Relaxed surfaces of Nb3Mo2O12 (Pbcn)

Miller indices refer to the conventional cell with roughly a = 13.2 Å, b = 9.4 Å, c = 9.5 Å. A slab's termination, or an adsorbate's site, needn't be the most stable one. Unless it was free, the lattice is the bulk crystal's, which may come from another functional.

A (100) slab (8 Mo, 12 Nb and 48 O atoms, net moment 12 μB), relaxed in RPBE with the first 40 atoms held:
68
Lattice="9.6186 0 0 0 9.6857 0 0 0 28.2222" pbc="T T F"
O 6.605 4.303 10.41
O 3.013 9.145 10.41
Nb 0.262 2.421 10.732
Nb 9.356 7.264 10.732
O 6.605 0.54 11.053
O 3.013 5.383 11.053
O 1.344 1.266 11.714
O 8.275 6.109 11.714
O 8.795 3.402 11.887
O 0.823 8.244 11.887
Mo 7.219 4.554 12.321
Mo 2.4 9.397 12.321
O 4.035 0.775 12.609
O 5.584 5.618 12.609
Nb 5.88 1.073 12.664
Nb 3.739 5.916 12.664
O 6.245 2.891 12.852
O 3.373 7.734 12.852
O 1.821 0.075 14.149
O 6.631 0.075 14.073
O 2.988 4.918 14.073
O 7.797 4.918 14.149
O 1.436 2.891 15.371
O 8.183 7.734 15.371
O 8.844 0.775 15.613
Nb 1.07 1.073 15.559
O 0.775 5.618 15.613
Nb 8.548 5.916 15.559
Mo 2.409 4.554 15.901
Mo 7.209 9.397 15.901
O 3.986 3.402 16.335
O 5.632 8.244 16.335
O 6.153 1.266 16.508
O 3.465 6.109 16.508
O 1.796 0.54 17.169
O 7.823 5.383 17.169
Nb 5.072 2.421 17.49
Nb 4.547 7.264 17.49
O 1.796 4.303 17.812
O 7.823 9.145 17.812
O 6.645 4.721 7.542
O 2.973 9.564 7.542
O 6.465 1.809 8.443
O 3.153 6.652 8.443
Nb 5.944 3.712 8.755
O 4.02 4.026 8.787
Nb 3.675 8.555 8.755
O 5.599 8.869 8.787
Mo 7.119 0.244 9.27
Mo 2.5 5.086 9.27
O 1.323 3.593 9.605
O 8.296 8.436 9.605
O 8.805 1.407 9.671
O 0.814 6.249 9.671
O 3.995 1.407 18.551
O 6.132 3.593 18.618
O 5.623 6.249 18.551
O 3.486 8.436 18.618
Mo 2.31 0.244 18.953
Mo 7.309 5.086 18.953
O 8.829 4.026 19.435
O 0.789 8.869 19.435
Nb 1.135 3.712 19.467
Nb 8.484 8.555 19.467
O 1.656 1.809 19.779
O 7.963 6.652 19.779
O 1.836 4.721 20.68
O 7.783 9.564 20.68

A (100) slab with H added as an adsorbate (1 H, 8 Mo, 12 Nb and 48 O atoms, net moment 13 μB), relaxed in RPBE with the first 50 atoms held:
69
Lattice="9.6186 0 0 0 9.6857 0 0 0 28.2222" pbc="T T F"
O 6.645 4.721 6.292
O 2.973 9.564 6.292
O 6.465 1.809 7.193
O 3.153 6.652 7.193
Nb 5.944 3.712 7.505
O 4.02 4.026 7.537
Nb 3.675 8.555 7.505
O 5.599 8.869 7.537
Mo 7.119 0.244 8.02
Mo 2.5 5.086 8.02
O 8.805 1.407 8.421
O 1.323 3.593 8.355
O 0.814 6.249 8.421
O 8.296 8.436 8.355
O 6.605 4.303 9.16
O 3.013 9.145 9.16
Nb 0.262 2.421 9.482
Nb 9.356 7.264 9.482
O 6.605 0.54 9.803
O 3.013 5.383 9.803
O 1.344 1.266 10.464
O 8.275 6.109 10.464
O 8.795 3.402 10.637
O 0.823 8.244 10.637
Mo 7.219 4.554 11.071
Mo 2.4 9.397 11.071
O 4.035 0.775 11.359
Nb 5.88 1.073 11.414
O 5.584 5.618 11.359
Nb 3.739 5.916 11.414
O 6.245 2.891 11.602
O 3.373 7.734 11.602
O 6.631 0.075 12.823
O 2.988 4.918 12.823
O 1.821 0.075 12.899
O 7.797 4.918 12.899
O 1.436 2.891 14.121
O 8.183 7.734 14.121
Nb 1.07 1.073 14.309
Nb 8.548 5.916 14.309
O 8.844 0.775 14.363
O 0.775 5.618 14.363
Mo 2.409 4.554 14.651
Mo 7.209 9.397 14.651
O 3.986 3.402 15.085
O 5.632 8.244 15.085
O 6.153 1.266 15.258
O 3.465 6.109 15.258
O 1.796 0.54 15.919
O 7.823 5.383 15.919
Nb 5.086 2.433 16.245
Nb 4.548 7.262 16.264
O 1.761 4.214 16.535
O 7.876 9.1 16.616
O 6.162 3.546 17.337
O 4.02 1.423 17.367
O 5.645 6.262 17.355
O 3.503 8.428 17.364
Mo 2.364 0.295 17.693
Mo 7.3 5.096 17.731
Nb 1.124 3.713 18.228
Nb 8.553 8.571 18.22
O 0.779 8.85 18.172
O 8.81 4.053 18.293
O 1.585 1.817 18.546
O 8.137 6.769 18.463
O 1.909 4.695 19.418
O 7.753 9.583 19.645
H 7.6 0.851 19.72

A (100) slab (8 Mo, 12 Nb and 48 O atoms, net moment 12 μB), relaxed in RPBE with the first 50 atoms held:
68
Lattice="9.6186 0 0 0 9.6857 0 0 0 28.2222" pbc="T T F"
O 6.645 4.721 6.292
O 2.973 9.564 6.292
O 6.465 1.809 7.193
O 3.153 6.652 7.193
Nb 5.944 3.712 7.505
O 4.02 4.026 7.537
Nb 3.675 8.555 7.505
O 5.599 8.869 7.537
Mo 7.119 0.244 8.02
Mo 2.5 5.086 8.02
O 8.805 1.407 8.421
O 1.323 3.593 8.355
O 0.814 6.249 8.421
O 8.296 8.436 8.355
O 6.605 4.303 9.16
O 3.013 9.145 9.16
Nb 0.262 2.421 9.482
Nb 9.356 7.264 9.482
O 6.605 0.54 9.803
O 3.013 5.383 9.803
O 1.344 1.266 10.464
O 8.275 6.109 10.464
O 8.795 3.402 10.637
O 0.823 8.244 10.637
Mo 7.219 4.554 11.071
Mo 2.4 9.397 11.071
O 4.035 0.775 11.359
Nb 5.88 1.073 11.414
O 5.584 5.618 11.359
Nb 3.739 5.916 11.414
O 6.245 2.891 11.602
O 3.373 7.734 11.602
O 6.631 0.075 12.823
O 2.988 4.918 12.823
O 1.821 0.075 12.899
O 7.797 4.918 12.899
O 1.436 2.891 14.121
O 8.183 7.734 14.121
Nb 1.07 1.073 14.309
Nb 8.548 5.916 14.309
O 8.844 0.775 14.363
O 0.775 5.618 14.363
Mo 2.409 4.554 14.651
Mo 7.209 9.397 14.651
O 3.986 3.402 15.085
O 5.632 8.244 15.085
O 6.153 1.266 15.258
O 3.465 6.109 15.258
O 1.796 0.54 15.919
O 7.823 5.383 15.919
Nb 5.083 2.436 16.256
Nb 4.536 7.279 16.256
O 1.779 4.191 16.537
O 7.84 9.034 16.536
O 3.992 1.424 17.3
O 5.625 6.265 17.299
O 6.122 3.604 17.399
O 3.5 8.448 17.4
Mo 2.305 0.243 17.704
Mo 7.314 5.088 17.705
Nb 1.124 3.677 18.214
O 8.823 4.003 18.175
Nb 8.495 8.521 18.213
O 0.797 8.839 18.17
O 1.655 1.778 18.571
O 7.957 6.625 18.573
O 1.836 4.722 19.389
O 7.789 9.574 19.386
